Relaxed point defects in CuPd3As8 (R-3)

Each is one defect in a periodic cell, named by the atoms that it adds and removes. Nearby atoms may have rearranged, and its site needn't be the most stable one. Unless it was free, the lattice is the bulk crystal's, which may come from another functional.

One interstitial H atom (As24Cu3HPd9), relaxed in r2SCAN+rVV10 with the lattice free:
37
Lattice="-8.4366 -0.0563 0.007 0.0086 -0.0629 -10.4813 12.5976 -7.226 10.4266" pbc="T T T"
Pd -2.109 -1.303 -7.007
Pd 2.101 -1.274 -7.02
As -0.005 -0.048 -6.477
As 1.054 -3.175 -5.734
As -2.168 -2.608 -4.858
As -5.206 -0.693 -4.85
As -8.41 -0.084 -4.057
Cu 4.109 -2.621 -3.679
Pd -0.025 -2.476 -3.539
As -0.031 -4.919 -3.01
H -3.766 -1.494 -2.622
As 5.216 -4.292 -2.263
As 2.121 -2.389 -2.229
As -2.87 -0.431 -1.922
As 3.264 -5.437 -1.392
As -6.307 -0.155 -1.355
As -1.02 -1.822 -1.305
As -0.023 -4.898 -0.581
Cu 4.209 -7.331 -0.056
Pd 8.394 -7.273 0.007
Pd -2.136 -3.684 -0.05
Pd 2.091 -3.662 -0.05
As -4.242 -2.458 0.504
As 5.291 -5.527 1.244
As 10.544 -7.195 1.3
As 0.975 -1.865 1.307
As 7.256 -6.639 2.124
As 2.044 -4.966 2.113
As -1.003 -3.044 2.123
As 4.207 -2.432 2.91
Pd 4.177 -4.893 3.406
Cu 8.391 -4.861 3.433
As 9.356 -6.739 4.773
As 6.312 -4.776 4.763
As 3.026 -4.272 5.521
Pd 2.085 -6.063 6.91
Pd 6.302 -6.075 6.918
